Relaxed structures: Im-3m Li(110) on Fm-3m Ag(111)

5 cells of Li(110) on 6 of Ag(111), with [1-13] along [10-1]; the film is strained by +1.8% and −0.3% in the plane and −0.7% along its normal. The learned potential PET-MAD placed the film on the substrate, for up to three pairs of terminations. DFT then relaxed up to 6 Å on each side of the interface, with the rest of the substrate held and the rest of the film rigid, and the same atoms of each slab alone.

The strained slab of Im-3m Li(110) alone (Li25), relaxed in r2SCAN+rVV10:
25
Lattice="-5.7737 0 0 1.4434 -7.5003 0 0 0 23.04" pbc="T T F"
Li 0.75 -6.244 6.77
Li -1.848 -4.744 6.77
Li -4.447 -3.243 6.77
Li -1.271 -1.743 6.77
Li -3.869 -0.243 6.77
Li -0.835 -6.997 9.119
Li -3.433 -5.497 9.119
Li -0.257 -3.997 9.119
Li -2.856 -2.497 9.119
Li -5.454 -0.997 9.119
Li 0.75 -6.241 11.517
Li -1.849 -4.741 11.517
Li -4.447 -3.241 11.517
Li -1.271 -1.741 11.517
Li -3.869 -0.241 11.517
Li -0.833 -7 13.92
Li -3.431 -5.5 13.92
Li -0.256 -4 13.92
Li -2.854 -2.5 13.92
Li -5.452 -1 13.92
Li 0.751 -6.245 16.27
Li -1.848 -4.745 16.27
Li -4.446 -3.245 16.27
Li -1.27 -1.745 16.27
Li -3.868 -0.245 16.27
